Relaxed surfaces of GeNi3 (Pm-3m)

Miller indices refer to the conventional cell with roughly a = 3.5 Å. A slab's termination, or an adsorbate's site, needn't be the most stable one. Unless it was free, the lattice is the bulk crystal's, which may come from another functional.

A (111) slab with Cl added as an adsorbate (ClGe15Ni45), relaxed in RPBE with the first 36 atoms held:
61
Lattice="7.655 4.4196 0 0 8.8393 0 0 0 22.3137" pbc="T T F"
Ge 0 0 5.664
Ge 2.552 4.42 5.664
Ge 5.103 8.839 5.664
Ni 1.274 2.211 5.785
Ni 3.829 2.211 5.785
Ni 0 4.417 5.785
Ni 5.103 4.417 5.785
Ni 1.278 6.631 5.785
Ni 3.826 6.631 5.785
Ni 6.381 6.631 5.785
Ni 2.552 8.837 5.785
Ni 6.377 11.05 5.785
Ni 1.272 0.734 7.825
Ge 0 2.946 7.822
Ge 5.103 2.946 7.822
Ni 2.552 2.951 7.825
Ni 1.28 5.154 7.825
Ni 3.824 5.154 7.825
Ni 6.383 5.154 7.825
Ni 0 7.371 7.825
Ge 2.552 7.366 7.822
Ni 5.103 7.371 7.825
Ni 3.831 9.574 7.825
Ni 6.375 9.574 7.825
Ni 0 1.473 9.907
Ge 2.552 1.473 9.907
Ni 1.276 3.683 9.907
Ni 3.828 3.683 9.907
Ni 6.379 3.683 9.907
Ge 0 5.893 9.907
Ni 2.552 5.893 9.907
Ge 5.103 5.893 9.907
Ni 1.276 8.103 9.907
Ni 3.828 8.103 9.907
Ni 6.379 8.103 9.907
Ni 5.103 10.312 9.907
Ge 0 0 12.022
Ni 1.264 2.196 12.001
Ni 3.82 2.206 11.968
Ni 0 4.428 11.968
Ge 2.552 4.42 11.979
Ni 5.121 4.416 12.001
Ni 1.27 6.647 12.001
Ni 3.835 6.625 11.968
Ni 6.391 6.616 12.001
Ni 2.534 8.836 12.001
Ge 5.103 8.839 11.979
Ni 6.385 11.066 12.001
Ni 2.541 2.951 14.016
Ni 3.829 5.144 14.016
Ni 1.285 5.164 14.016
Ni 5.114 7.37 14.016
Ni 3.826 9.564 14.016
Ni 6.37 9.583 14.016
Ni 1.284 0.741 14.106
Ge 5.045 2.913 14.088
Ge 0 3.014 14.088
Ni 6.371 5.161 14.106
Ge 2.61 7.332 14.088
Ni 0 7.357 14.106
Cl 0 0 15.932

A (111) slab with Cl added as an adsorbate (ClGe15Ni45), relaxed in RPBE with the first 36 atoms held:
61
Lattice="7.655 4.4196 0 0 8.8393 0 0 0 22.3137" pbc="T T F"
Ge 0 0 5.664
Ge 2.552 4.42 5.664
Ge 5.103 8.839 5.664
Ni 1.274 2.211 5.785
Ni 3.829 2.211 5.785
Ni 0 4.417 5.785
Ni 5.103 4.417 5.785
Ni 1.278 6.631 5.785
Ni 3.826 6.631 5.785
Ni 6.381 6.631 5.785
Ni 2.552 8.837 5.785
Ni 6.377 11.05 5.785
Ni 1.272 0.734 7.825
Ge 0 2.946 7.822
Ge 5.103 2.946 7.822
Ni 2.552 2.951 7.825
Ni 1.28 5.154 7.825
Ni 3.824 5.154 7.825
Ni 6.383 5.154 7.825
Ni 0 7.371 7.825
Ge 2.552 7.366 7.822
Ni 5.103 7.371 7.825
Ni 3.831 9.574 7.825
Ni 6.375 9.574 7.825
Ni 0 1.473 9.907
Ge 2.552 1.473 9.907
Ni 1.276 3.683 9.907
Ni 3.828 3.683 9.907
Ni 6.379 3.683 9.907
Ge 0 5.893 9.907
Ni 2.552 5.893 9.907
Ge 5.103 5.893 9.907
Ni 1.276 8.103 9.907
Ni 3.828 8.103 9.907
Ni 6.379 8.103 9.907
Ni 5.103 10.312 9.907
Ni 1.269 2.196 11.966
Ni 3.819 2.222 11.966
Ni 0 4.412 12.022
Ge 2.527 4.434 12.004
Ni 5.088 4.421 11.966
Ni 1.283 6.633 12.022
Ni 3.836 6.642 11.966
Ni 6.386 6.615 11.966
Ge 0 8.811 12.004
Ni 2.567 8.841 11.966
Ge 5.128 8.854 12.004
Ni 6.372 11.053 12.022
Ni 2.53 2.94 14.006
Ni 6.363 5.141 14.006
Ni 3.822 5.178 14.006
Ni 5.125 7.36 14.006
Ni 1.292 9.561 14.006
Ni 3.833 9.598 14.006
Ge 0 2.877 14.089
Ge 5.044 2.981 14.089
Ni 1.286 5.15 14.117
Ni 0 7.378 14.117
Ge 2.611 7.401 14.089
Ni 6.369 9.57 14.117
Cl 0 5.893 15.967
